Relaxed structures from a DFT study of interstitial Si at the Si core of the basal 90° Shockley partial in SiC (P63mc)

They can include metastable forms and reference structures, such as a clean host or a free molecule. Learned potentials proposed many of the starting structures, and made any amorphous part.

The defect in the dipole's cell (C448Si449, charge +2), relaxed in r2SCAN:
897
Lattice="19.5527 -20.1928 -1.5565 17.7566 20.1928 1.5522 0 0 12.3107" pbc="T T T"
Si 8.969 -2.387 -0.185
C 8.885 -5.508 -0.065
C 17.609 -17.954 -0.019
Si 19.4 -17.335 -0.013
C 19.472 -15.443 -0.014
Si 15.984 -14.756 -0.019
Si 21.26 -14.822 -0.014
C 15.99 -12.879 -0.017
C 21.29 -12.921 -0.014
Si 14.221 -12.258 -0.018
Si 19.522 -12.284 -0.014
Si 24.856 -12.313 -0.02
C 14.207 -10.392 -0.017
C 19.52 -10.394 -0.012
C 24.863 -10.4 -0.013
Si 12.429 -9.786 -0.021
Si 17.742 -9.761 -0.012
Si 23.08 -9.763 -0.01
Si 28.43 -9.758 -0.015
C 12.406 -7.916 -0.023
C 17.712 -7.871 -0.009
C 23.065 -7.852 -0.005
C 28.433 -7.82 -0.009
Si 8.878 -7.355 -0.04
Si 14.165 -7.28 -0.014
Si 19.479 -7.245 -0.006
Si 24.844 -7.213 -0.005
Si 30.22 -7.182 -0.01
C 14.121 -5.405 -0.007
C 19.422 -5.356 0
C 24.807 -5.3 0.002
C 30.231 -5.235 -0.007
Si 10.638 -4.887 -0.02
Si 5.407 -4.816 -0.024
Si 15.863 -4.748 -0.001
Si 21.182 -4.719 0.003
Si 32.068 -4.667 -0.009
Si 26.586 -4.636 0.003
C 10.648 -3.057 -0.007
C 5.49 -2.931 -0.021
C 15.764 -2.857 0.01
C 21.066 -2.823 0.009
C 32.139 -2.76 -0.012
C 26.501 -2.694 0.016
Si 13.979 -2.253 0.009
Si 3.792 -2.241 0.008
Si 19.246 -2.205 0.011
Si 24.623 -2.157 0.018
Si 30.357 -2.039 -0.016
C 13.779 -0.366 0.034
C 19.038 -0.32 0.021
C 36.026 -0.297 -0.013
Si 17.226 0.31 0.025
Si 22.534 0.341 0.033
C 4.06 -0.348 0.068
C 24.376 -0.276 0.05
Si 5.938 0.241 0.121
Si 11.986 0.23 0.074
Si 28.05 0.499 0.986
Si 9.404 0.204 1.202
C 8.069 -3.032 1.362
C 8.97 2.095 1.414
C 20.251 -17.978 1.53
Si 16.769 -17.306 1.521
C 22.132 -15.466 1.527
C 16.828 -15.419 1.521
Si 23.931 -14.853 1.521
Si 18.607 -14.8 1.524
C 13.334 -12.869 1.519
C 18.632 -12.907 1.525
C 23.958 -12.941 1.521
Si 16.869 -12.268 1.525
Si 22.184 -12.299 1.525
C 11.548 -10.41 1.518
C 16.861 -10.391 1.527
C 22.188 -10.399 1.527
C 27.538 -10.406 1.522
Si 9.771 -9.808 1.514
Si 15.085 -9.769 1.524
Si 20.406 -9.765 1.529
Si 25.757 -9.76 1.526
C 9.76 -7.947 1.506
C 15.057 -7.89 1.525
C 20.38 -7.866 1.533
C 25.751 -7.834 1.533
Si 11.524 -7.324 1.522
Si 16.817 -7.255 1.531
Si 22.154 -7.238 1.535
Si 27.535 -7.185 1.532
C 6.253 -5.462 1.513
C 11.502 -5.465 1.528
C 16.761 -5.371 1.537
C 22.1 -5.342 1.542
C 27.518 -5.248 1.542
Si 8.025 -4.88 1.455
Si 13.233 -4.786 1.531
Si 18.513 -4.73 1.541
Si 23.869 -4.701 1.545
Si 29.321 -4.584 1.533
C 2.889 -2.874 1.538
C 13.16 -2.896 1.546
C 18.399 -2.837 1.55
C 29.31 -2.584 1.535
Si 6.371 -2.361 1.524
Si 11.389 -2.31 1.528
Si 33.12 -2.157 1.524
C 1.355 -0.317 1.546
C 33.418 -0.265 1.517
Si 35.209 0.347 1.53
Si 30.193 0.602 1.501
C 3.365 2.193 1.548
C 30.212 2.449 1.533
Si 5.193 2.795 1.542
Si 10.753 2.759 1.517
Si 31.966 2.985 1.528
C 5.257 4.696 1.534
C 10.69 4.663 1.532
C 16.067 4.714 1.546
C 21.401 4.737 1.546
C 26.698 4.785 1.53
C 31.974 4.842 1.53
Si 7.063 5.307 1.508
Si 12.47 5.32 1.541
Si 17.835 5.355 1.546
Si 23.151 5.384 1.543
Si 28.445 5.463 1.53
C 7.081 7.23 1.527
C 12.444 7.233 1.542
C 17.797 7.25 1.544
C 23.123 7.262 1.538
C 28.43 7.319 1.53
Si 10.655 7.858 1.538
Si 16.01 7.873 1.544
Si 21.342 7.879 1.541
Si 26.655 7.911 1.531
C 10.655 9.782 1.542
C 16.004 9.769 1.543
C 21.33 9.756 1.539
C 26.643 9.767 1.528
Si 14.226 10.41 1.543
Si 19.557 10.393 1.541
Si 24.866 10.377 1.534
C 24.863 12.243 1.531
C 14.245 12.32 1.546
C 19.57 12.283 1.542
Si 16.037 12.933 1.545
Si 21.346 12.894 1.539
C 16.09 14.829 1.547
C 21.387 14.775 1.54
Si 17.89 15.45 1.547
Si 16.26 17.999 1.549
C 23.755 -2.801 1.554
Si 16.596 -2.218 1.552
Si 21.915 -2.194 1.552
Si 27.355 -2.115 1.615
C 11.151 -0.421 1.595
C 16.383 -0.332 1.571
C 21.69 -0.309 1.555
Si 3.163 0.301 1.564
Si 14.561 0.286 1.591
Si 19.883 0.321 1.553
Si 25.142 0.363 1.638
C 14.38 2.18 1.555
C 19.728 2.214 1.551
C 25 2.249 1.558
Si 16.149 2.823 1.553
Si 21.469 2.855 1.552
Si 26.702 2.926 1.567
C 18.004 17.347 1.552
C 6.746 -0.526 1.756
C 26.878 -0.297 1.991
C 8.276 -0.529 2.47
Si 8.805 -2.36 2.905
Si 8.878 -7.343 3.041
C 8.874 -5.484 3.018
Si 10.612 -4.832 3.049
C 30.835 -0.199 3.013
Si 7.947 2.719 2.972
C 7.96 4.643 3.026
C 17.598 -17.959 3.06
Si 19.391 -17.337 3.065
C 19.467 -15.446 3.064
Si 15.965 -14.775 3.058
Si 21.255 -14.823 3.064
C 15.981 -12.893 3.06
C 21.288 -12.922 3.064
Si 14.216 -12.267 3.061
Si 19.519 -12.286 3.065
Si 24.858 -12.316 3.058
C 14.207 -10.4 3.062
C 19.519 -10.397 3.067
C 24.864 -10.403 3.064
Si 12.431 -9.791 3.058
Si 17.741 -9.763 3.067
Si 23.078 -9.768 3.068
Si 28.43 -9.76 3.062
C 12.413 -7.926 3.056
C 17.712 -7.873 3.07
C 23.06 -7.86 3.073
C 28.433 -7.823 3.069
Si 14.167 -7.281 3.062
Si 19.479 -7.246 3.073
Si 24.837 -7.224 3.076
Si 30.22 -7.186 3.065
C 14.124 -5.406 3.066
C 19.42 -5.357 3.079
C 24.793 -5.321 3.085
C 30.233 -5.242 3.066
Si 5.407 -4.822 3.062
Si 15.862 -4.746 3.076
Si 21.181 -4.72 3.083
Si 26.573 -4.677 3.099
Si 32.069 -4.673 3.066
C 5.495 -2.945 3.071
C 10.57 -2.938 3.058
C 15.759 -2.854 3.086
C 21.064 -2.824 3.093
C 26.468 -2.786 3.132
C 32.144 -2.769 3.063
Si 3.786 -2.251 3.078
Si 13.969 -2.247 3.09
Si 19.246 -2.205 3.09
Si 24.598 -2.171 3.11
Si 30.365 -2.063 3.055
C 3.977 -0.353 3.107
C 13.691 -0.365 3.146
C 19.044 -0.319 3.092
C 24.27 -0.289 3.125
C 36.029 -0.298 3.077
Si 5.771 0.238 3.144
Si 0.528 0.323 3.093
Si 17.237 0.311 3.097
Si 22.491 0.336 3.104
Si 32.612 0.387 3.052
C 6.076 2.129 3.066
C 11.662 2.122 3.088
C 17.068 2.204 3.089
C 22.363 2.229 3.089
C 32.748 2.279 3.067
C 27.577 2.36 3.118
Si 2.506 2.831 3.09
Si 13.45 2.785 3.094
Si 18.82 2.84 3.087
Si 24.092 2.886 3.09
Si 29.321 3.032 3.074
C 13.377 4.685 3.083
C 18.742 4.727 3.084
C 24.047 4.761 3.079
C 29.317 4.869 3.069
Si 9.762 5.281 3.066
Si 15.155 5.339 3.085
Si 20.499 5.368 3.082
Si 25.793 5.419 3.072
Si 31.095 5.46 3.069
C 9.76 7.212 3.075
C 15.121 7.243 3.083
C 20.464 7.255 3.079
C 25.778 7.285 3.067
Si 7.98 7.863 3.069
Si 13.331 7.866 3.082
Si 18.681 7.877 3.081
Si 23.997 7.892 3.072
Si 29.316 7.926 3.071
C 13.328 9.777 3.082
C 18.671 9.763 3.08
C 23.985 9.756 3.072
Si 11.549 10.429 3.08
Si 16.897 10.401 3.081
Si 22.211 10.383 3.077
C 16.916 12.3 3.082
C 22.215 12.262 3.077
C 11.559 12.363 3.083
Si 18.698 12.916 3.081
Si 23.987 12.864 3.069
Si 13.361 12.964 3.082
C 18.751 14.806 3.083
C 13.399 14.87 3.083
Si 20.538 15.424 3.081
Si 15.218 15.473 3.084
C 15.324 17.373 3.085
Si 18.915 17.979 3.091
Si 11.814 0.221 3.19
Si 27.732 0.521 3.504
Si 8.341 0.212 4.293
C 8.055 -3.011 4.495
Si 29.955 0.527 4.455
C 8.8 2.081 4.503
C 20.246 -17.979 4.602
C 22.13 -15.466 4.601
C 16.815 -15.43 4.598
Si 23.929 -14.852 4.595
Si 18.598 -14.806 4.601
C 13.326 -12.888 4.597
C 18.627 -12.912 4.603
C 23.958 -12.941 4.596
Si 16.863 -12.277 4.602
Si 22.183 -12.3 4.602
C 11.549 -10.41 4.596
C 16.859 -10.396 4.604
C 22.188 -10.401 4.606
C 27.538 -10.41 4.598
Si 9.771 -9.811 4.59
Si 15.084 -9.77 4.601
Si 20.406 -9.766 4.606
Si 25.757 -9.765 4.605
C 9.761 -7.95 4.579
C 15.055 -7.89 4.603
C 20.381 -7.866 4.611
C 25.752 -7.841 4.612
Si 11.522 -7.322 4.586
Si 16.815 -7.255 4.608
Si 22.154 -7.238 4.614
Si 27.537 -7.199 4.616
C 6.254 -5.468 4.594
C 11.5 -5.46 4.582
C 16.759 -5.372 4.614
C 22.1 -5.341 4.623
C 27.522 -5.27 4.628
Si 8.017 -4.871 4.554
Si 13.239 -4.797 4.605
Si 18.51 -4.73 4.618
Si 23.871 -4.7 4.631
Si 29.32 -4.604 4.607
C 2.891 -2.869 4.619
C 13.175 -2.918 4.618
C 18.395 -2.837 4.626
C 29.306 -2.61 4.602
Si 11.408 -2.364 4.628
Si 6.375 -2.302 4.607
Si 16.596 -2.217 4.626
Si 21.909 -2.19 4.639
Si 33.122 -2.166 4.597
C 1.371 -0.319 4.64
C 16.395 -0.331 4.632
C 21.664 -0.305 4.64
C 33.383 -0.273 4.599
Si 14.585 0.288 4.646
Si 19.865 0.323 4.636
Si 35.186 0.343 4.611
C 3.38 2.187 4.632
C 14.395 2.182 4.627
C 19.718 2.216 4.627
C 24.962 2.273 4.637
C 30.14 2.375 4.597
Si 10.684 2.686 4.601
Si 5.213 2.78 4.626
Si 16.156 2.826 4.627
Si 21.457 2.86 4.622
Si 31.91 2.94 4.601
Si 26.667 2.982 4.627
C 10.658 4.622 4.611
C 5.264 4.686 4.614
C 16.072 4.716 4.623
C 21.397 4.741 4.619
C 26.671 4.829 4.62
C 31.947 4.809 4.606
Si 7.07 5.293 4.588
Si 12.453 5.299 4.619
Si 17.838 5.357 4.623
Si 23.143 5.402 4.609
Si 28.435 5.46 4.612
C 7.084 7.222 4.604
C 12.436 7.221 4.619
C 17.8 7.251 4.62
C 23.12 7.275 4.61
C 28.429 7.318 4.612
Si 10.653 7.858 4.614
Si 16.012 7.873 4.62
Si 21.34 7.884 4.616
Si 26.653 7.912 4.607
C 10.655 9.781 4.617
C 16.005 9.769 4.62
C 21.328 9.759 4.616
C 26.642 9.767 4.604
Si 14.227 10.411 4.619
Si 19.555 10.394 4.619
Si 24.866 10.38 4.61
C 24.863 12.248 4.607
C 14.245 12.321 4.619
C 19.569 12.283 4.62
Si 16.038 12.933 4.62
Si 21.344 12.894 4.617
C 16.09 14.829 4.621
C 21.386 14.774 4.618
Si 17.891 15.45 4.623
C 18.005 17.349 4.629
Si 16.259 17.998 4.625
C 23.757 -2.796 4.656
Si 27.339 -2.115 4.668
C 6.596 -0.406 4.686
Si 3.191 0.296 4.666
Si 25.041 0.377 4.662
C 11.021 -0.534 4.839
C 26.787 -0.267 4.852
C 9.48 -0.556 5.515
Si 8.97 -2.388 5.971
C 17.595 -17.962 6.13
Si 19.391 -17.34 6.139
C 19.466 -15.448 6.139
Si 15.954 -14.788 6.135
Si 21.256 -14.825 6.141
C 15.974 -12.902 6.139
C 21.288 -12.924 6.141
Si 14.211 -12.27 6.136
Si 19.518 -12.288 6.141
Si 24.856 -12.316 6.135
C 14.203 -10.401 6.138
C 19.519 -10.397 6.144
C 24.863 -10.404 6.143
Si 12.428 -9.787 6.135
Si 17.741 -9.764 6.142
Si 23.08 -9.766 6.145
Si 28.433 -9.769 6.139
C 12.406 -7.917 6.133
C 17.711 -7.874 6.146
C 28.439 -7.841 6.145
Si 8.878 -7.356 6.116
Si 14.164 -7.28 6.142
Si 19.478 -7.246 6.15
Si 30.228 -7.207 6.135
C 8.885 -5.509 6.09
C 14.121 -5.405 6.148
C 30.25 -5.283 6.128
Si 10.638 -4.888 6.136
Si 5.406 -4.817 6.131
Si 32.076 -4.687 6.138
C 10.648 -3.057 6.148
C 5.49 -2.931 6.135
C 32.157 -2.778 6.129
Si 30.376 -2.109 6.116
C 36.017 -0.302 6.147
C 30.672 -0.215 6.055
Si 32.521 0.379 6.105
C 11.689 2.123 6.144
C 32.714 2.262 6.137
Si 7.959 2.722 6.09
Si 24.048 2.939 6.147
Si 34.504 2.875 6.147
Si 29.287 2.961 6.146
C 7.964 4.645 6.125
C 24.03 4.799 6.147
C 29.298 4.821 6.149
Si 9.763 5.284 6.145
Si 31.076 5.433 6.146
Si 25.776 5.455 6.147
C 25.77 7.31 6.148
Si 7.981 7.861 6.146
Si 29.315 7.926 6.148
Si 23.987 12.861 6.149
C 23.065 -7.855 6.151
Si 24.845 -7.221 6.153
C 19.417 -5.357 6.157
C 24.81 -5.309 6.164
Si 15.863 -4.747 6.154
Si 21.176 -4.72 6.161
Si 26.598 -4.662 6.181
C 15.764 -2.856 6.165
C 21.051 -2.824 6.17
C 26.535 -2.731 6.232
Si 13.979 -2.253 6.164
Si 3.792 -2.241 6.164
Si 19.236 -2.203 6.168
Si 24.621 -2.149 6.203
C 13.78 -0.365 6.189
C 4.062 -0.349 6.224
C 19.023 -0.317 6.173
C 24.259 -0.263 6.204
Si 11.986 0.23 6.229
Si 0.513 0.323 6.165
Si 17.219 0.311 6.178
Si 22.466 0.348 6.183
C 6.107 2.138 6.182
C 17.063 2.204 6.17
C 22.341 2.24 6.164
C 27.51 2.36 6.179
Si 2.501 2.832 6.164
Si 13.463 2.797 6.157
Si 18.817 2.841 6.167
C 13.383 4.691 6.158
C 18.742 4.727 6.163
Si 15.159 5.341 6.16
Si 20.499 5.37 6.16
C 9.762 7.214 6.152
C 15.124 7.244 6.159
C 20.466 7.257 6.157
Si 13.333 7.865 6.156
Si 18.682 7.877 6.159
Si 23.991 7.9 6.151
C 13.331 9.774 6.157
C 18.671 9.763 6.158
C 23.981 9.762 6.15
Si 11.552 10.422 6.154
Si 16.896 10.401 6.159
Si 22.208 10.386 6.155
C 11.564 12.35 6.153
C 16.914 12.3 6.16
C 22.214 12.264 6.155
Si 18.697 12.917 6.159
Si 13.362 12.958 6.157
C 18.75 14.808 6.161
C 13.404 14.863 6.156
Si 20.538 15.427 6.16
Si 15.219 15.471 6.159
C 15.326 17.371 6.159
Si 18.916 17.979 6.172
Si 5.939 0.241 6.277
Si 27.292 0.548 6.368
Si 9.404 0.204 7.358
C 8.069 -3.032 7.518
Si 8.025 -4.88 7.61
C 33.352 -0.275 7.65
Si 29.963 0.405 7.647
C 8.971 2.095 7.569
C 20.249 -17.979 7.68
Si 16.76 -17.313 7.665
C 22.131 -15.467 7.68
C 16.821 -15.426 7.672
Si 23.93 -14.853 7.675
Si 18.602 -14.803 7.675
C 13.327 -12.884 7.674
C 18.629 -12.91 7.678
C 23.958 -12.942 7.676
Si 16.866 -12.273 7.675
Si 22.184 -12.299 7.679
C 11.549 -10.41 7.674
C 16.86 -10.394 7.678
C 22.189 -10.399 7.683
C 27.539 -10.411 7.678
Si 9.771 -9.809 7.671
Si 15.085 -9.771 7.676
Si 20.406 -9.765 7.683
Si 25.758 -9.765 7.682
C 9.76 -7.947 7.662
C 15.056 -7.891 7.679
C 20.381 -7.866 7.688
C 25.755 -7.842 7.689
Si 11.524 -7.324 7.678
Si 16.816 -7.255 7.685
Si 22.154 -7.238 7.69
Si 27.544 -7.209 7.687
C 6.253 -5.462 7.668
C 11.502 -5.465 7.684
C 16.76 -5.371 7.692
C 22.099 -5.341 7.697
C 27.55 -5.29 7.692
Si 13.233 -4.785 7.686
Si 18.51 -4.729 7.697
Si 23.867 -4.699 7.699
Si 29.379 -4.671 7.685
C 2.888 -2.875 7.694
C 13.16 -2.896 7.701
C 18.394 -2.835 7.708
C 23.739 -2.801 7.708
C 29.452 -2.767 7.68
Si 6.371 -2.361 7.68
Si 11.389 -2.31 7.683
Si 16.594 -2.216 7.709
Si 21.9 -2.187 7.707
Si 27.649 -2.165 7.691
Si 33.113 -2.171 7.675
C 1.355 -0.319 7.7
C 16.382 -0.33 7.729
C 21.644 -0.302 7.711
C 28.236 -0.298 7.658
Si 3.163 0.3 7.719
Si 14.561 0.286 7.748
Si 19.857 0.325 7.711
Si 35.174 0.341 7.674
Si 24.989 0.55 7.709
C 3.366 2.192 7.702
C 14.38 2.18 7.711
C 19.717 2.218 7.708
C 30.099 2.285 7.673
C 24.896 2.4 7.703
Si 5.193 2.795 7.697
Si 10.754 2.759 7.673
Si 16.15 2.823 7.709
Si 21.455 2.865 7.707
Si 31.884 2.904 7.677
Si 26.635 3.043 7.69
C 5.257 4.696 7.689
C 10.691 4.662 7.687
C 16.069 4.714 7.702
C 21.397 4.745 7.702
C 31.93 4.783 7.684
C 26.665 4.866 7.692
Si 7.064 5.306 7.663
Si 12.471 5.319 7.697
Si 17.837 5.355 7.702
Si 23.142 5.404 7.699
Si 28.435 5.465 7.683
C 7.081 7.229 7.682
C 12.446 7.231 7.697
C 17.799 7.25 7.699
C 23.121 7.276 7.695
C 28.43 7.32 7.686
Si 10.657 7.856 7.693
Si 16.012 7.873 7.699
Si 21.34 7.884 7.697
Si 26.653 7.914 7.689
C 10.659 9.777 7.695
C 16.004 9.769 7.698
C 21.327 9.759 7.695
C 26.642 9.77 7.686
Si 14.226 10.408 7.697
Si 19.555 10.394 7.697
Si 24.864 10.378 7.689
C 24.862 12.243 7.686
C 14.244 12.319 7.698
C 19.569 12.284 7.697
Si 16.036 12.933 7.699
Si 21.344 12.895 7.695
C 16.088 14.829 7.7
C 21.386 14.776 7.696
Si 17.889 15.449 7.701
C 18.001 17.347 7.706
Si 16.255 17.996 7.701
C 11.152 -0.421 7.75
C 6.747 -0.526 7.912
C 8.277 -0.529 8.626
Si 27.17 0.532 8.84
Si 8.805 -2.36 9.061
Si 7.948 2.719 9.127
C 17.604 -17.955 9.206
Si 19.395 -17.335 9.215
C 19.469 -15.444 9.215
Si 15.979 -14.761 9.212
Si 21.257 -14.821 9.217
C 15.987 -12.884 9.216
C 21.289 -12.921 9.218
Si 14.219 -12.264 9.211
Si 19.52 -12.285 9.217
Si 24.858 -12.316 9.213
C 14.207 -10.398 9.214
C 19.519 -10.395 9.221
C 24.865 -10.403 9.221
Si 12.432 -9.791 9.213
Si 17.742 -9.762 9.218
Si 23.081 -9.765 9.222
Si 28.431 -9.764 9.22
C 12.413 -7.926 9.211
C 17.712 -7.872 9.223
C 23.065 -7.854 9.227
C 28.437 -7.833 9.229
Si 8.878 -7.342 9.197
Si 14.167 -7.281 9.216
Si 19.479 -7.245 9.227
Si 24.845 -7.218 9.227
Si 30.228 -7.204 9.232
C 8.874 -5.484 9.173
C 14.123 -5.406 9.221
C 19.42 -5.355 9.234
C 24.81 -5.306 9.23
C 30.252 -5.279 9.242
Si 5.407 -4.822 9.217
Si 10.612 -4.832 9.204
Si 15.862 -4.746 9.231
Si 21.18 -4.717 9.238
Si 26.598 -4.661 9.205
Si 32.08 -4.688 9.228
C 5.495 -2.945 9.226
C 10.57 -2.938 9.213
C 15.759 -2.853 9.243
C 21.059 -2.821 9.248
C 32.167 -2.783 9.231
C 26.539 -2.74 9.168
Si 3.786 -2.251 9.233
Si 13.969 -2.247 9.247
Si 19.242 -2.203 9.247
Si 24.622 -2.145 9.211
Si 30.395 -2.109 9.224
C 24.245 -0.259 9.226
C 36.019 -0.3 9.216
C 30.773 -0.224 9.183
Si 0.523 0.322 9.24
Si 22.466 0.347 9.241
Si 32.579 0.377 9.199
C 6.076 2.129 9.221
C 11.662 2.122 9.244
C 17.069 2.205 9.248
C 27.511 2.34 9.2
C 32.734 2.266 9.21
Si 2.505 2.83 9.243
Si 13.451 2.785 9.25
Si 18.821 2.842 9.248
Si 29.293 2.971 9.198
C 7.96 4.642 9.181
C 13.378 4.684 9.239
C 18.743 4.727 9.243
C 29.3 4.826 9.215
Si 9.763 5.281 9.221
Si 15.156 5.338 9.241
Si 20.5 5.37 9.243
Si 25.782 5.441 9.242
Si 31.081 5.439 9.222
C 9.761 7.212 9.231
C 15.122 7.242 9.238
C 20.466 7.256 9.238
C 25.774 7.299 9.235
Si 7.981 7.86 9.225
Si 13.333 7.865 9.238
Si 18.682 7.877 9.238
Si 23.993 7.896 9.236
Si 29.315 7.926 9.224
C 13.33 9.774 9.238
C 18.671 9.763 9.236
C 23.983 9.759 9.231
Si 11.551 10.423 9.236
Si 16.896 10.401 9.237
Si 22.209 10.385 9.233
C 16.913 12.3 9.238
C 22.214 12.263 9.233
C 11.562 12.352 9.24
Si 18.697 12.917 9.237
Si 23.987 12.864 9.225
Si 13.361 12.957 9.238
C 18.749 14.807 9.239
C 13.402 14.862 9.238
Si 20.537 15.424 9.237
Si 15.218 15.471 9.239
C 15.321 17.372 9.24
Si 18.913 17.978 9.246
C 3.978 -0.353 9.262
C 13.691 -0.365 9.303
C 19.042 -0.316 9.258
Si 5.771 0.238 9.299
Si 11.815 0.221 9.346
Si 17.236 0.311 9.259
C 22.343 2.24 9.251
Si 24.051 2.936 9.259
C 24.033 4.795 9.253
C 26.741 -0.311 10.403
Si 8.34 0.212 10.448
Si 16.778 -17.301 10.749
Si 9.772 -9.809 10.746
C 9.761 -7.949 10.735
Si 11.523 -7.321 10.741
C 6.254 -5.468 10.75
C 11.5 -5.459 10.737
Si 8.017 -4.871 10.709
C 8.055 -3.01 10.651
Si 27.351 -2.113 10.734
C 33.401 -0.269 10.736
Si 30.165 0.579 10.717
C 8.8 2.081 10.658
C 30.201 2.428 10.735
Si 31.956 2.974 10.749
Si 7.07 5.293 10.743
C 20.248 -17.976 10.756
C 22.131 -15.464 10.756
C 16.833 -15.415 10.752
Si 23.93 -14.851 10.751
Si 18.611 -14.798 10.755
C 13.335 -12.867 10.752
C 18.634 -12.905 10.757
C 23.958 -12.94 10.752
Si 16.872 -12.265 10.755
Si 22.184 -12.298 10.757
C 11.549 -10.411 10.751
C 16.862 -10.388 10.757
C 22.189 -10.398 10.761
C 27.538 -10.408 10.756
Si 15.085 -9.767 10.755
Si 20.407 -9.763 10.761
Si 25.758 -9.76 10.76
C 15.056 -7.888 10.757
C 20.383 -7.863 10.765
C 25.753 -7.834 10.766
Si 16.816 -7.254 10.762
Si 22.157 -7.234 10.767
Si 27.536 -7.186 10.764
C 16.76 -5.371 10.769
C 22.107 -5.335 10.773
C 27.52 -5.243 10.767
Si 13.239 -4.797 10.761
Si 18.511 -4.73 10.774
Si 23.879 -4.69 10.771
Si 29.325 -4.593 10.762
C 2.891 -2.869 10.774
C 13.174 -2.918 10.774
C 18.397 -2.837 10.784
C 23.777 -2.782 10.773
C 29.316 -2.587 10.753
Si 11.408 -2.364 10.784
Si 6.375 -2.302 10.762
Si 16.596 -2.218 10.783
Si 21.922 -2.188 10.782
Si 33.126 -2.163 10.762
C 6.595 -0.406 10.841
C 1.368 -0.318 10.79
C 16.395 -0.332 10.792
C 21.696 -0.302 10.803
Si 3.19 0.296 10.819
Si 14.586 0.288 10.803
Si 19.88 0.324 10.798
Si 35.198 0.346 10.754
Si 25.054 0.378 10.771
C 3.379 2.187 10.786
C 14.396 2.182 10.784
C 19.723 2.215 10.791
C 24.968 2.265 10.782
Si 10.684 2.686 10.756
Si 5.213 2.78 10.781
Si 16.157 2.826 10.785
Si 21.462 2.858 10.793
Si 26.669 2.949 10.764
C 10.658 4.622 10.767
C 5.264 4.686 10.769
C 16.072 4.716 10.78
C 21.399 4.74 10.785
C 26.687 4.797 10.777
C 31.967 4.833 10.76
Si 12.453 5.299 10.774
Si 17.838 5.357 10.78
Si 23.145 5.398 10.79
Si 28.443 5.455 10.758
C 7.084 7.222 10.76
C 12.437 7.221 10.774
C 17.799 7.251 10.777
C 23.12 7.271 10.779
C 28.43 7.313 10.762
Si 10.654 7.858 10.771
Si 16.012 7.873 10.776
Si 21.34 7.883 10.777
Si 26.655 7.911 10.769
C 10.658 9.78 10.775
C 16.004 9.769 10.776
C 21.328 9.758 10.773
C 26.643 9.766 10.764
Si 14.227 10.411 10.776
Si 19.556 10.393 10.775
Si 24.867 10.379 10.767
C 24.864 12.247 10.763
C 14.244 12.321 10.778
C 19.568 12.283 10.775
Si 16.036 12.934 10.777
Si 21.344 12.893 10.773
C 16.088 14.83 10.779
C 21.386 14.774 10.774
Si 17.889 15.45 10.779
C 18.002 17.349 10.784
Si 16.255 17.997 10.78
C 11.02 -0.534 10.994
Si 28.019 0.57 11.214
C 9.48 -0.556 11.67
Si 7.958 2.722 12.246
C 30.851 -0.169 12.264
Si 0.518 0.325 12.317
Si 32.632 0.395 12.284
C 6.106 2.139 12.337
C 11.689 2.123 12.3
C 17.065 2.203 12.327
C 22.371 2.229 12.329
C 27.645 2.258 12.298
C 32.758 2.289 12.293
Si 2.502 2.834 12.318
Si 13.463 2.797 12.313
Si 18.82 2.84 12.327
Si 24.097 2.88 12.333
Si 29.383 3.034 12.293
C 7.963 4.646 12.281
C 13.382 4.691 12.314
C 18.741 4.726 12.32
C 24.051 4.756 12.32
C 29.325 4.865 12.298
Si 9.763 5.284 12.301
Si 15.158 5.342 12.316
Si 20.499 5.368 12.32
Si 25.795 5.416 12.315
Si 31.105 5.465 12.301
C 9.761 7.215 12.308
C 15.123 7.244 12.315
C 20.464 7.254 12.315
C 25.778 7.282 12.307
Si 7.98 7.862 12.302
Si 13.333 7.865 12.312
Si 18.681 7.877 12.316
Si 23.998 7.891 12.312
Si 29.317 7.926 12.302
C 13.33 9.775 12.314
C 18.671 9.763 12.314
C 23.986 9.756 12.307
Si 11.551 10.424 12.317
Si 16.896 10.401 12.315
Si 22.211 10.382 12.311
C 16.914 12.3 12.316
C 22.216 12.261 12.31
C 11.564 12.352 12.325
Si 18.698 12.917 12.315
Si 23.988 12.861 12.304
Si 13.363 12.959 12.32
C 18.75 14.808 12.317
C 13.404 14.864 12.324
Si 20.538 15.427 12.316
Si 15.22 15.471 12.321
C 15.328 17.371 12.323
Si 18.916 17.979 12.326
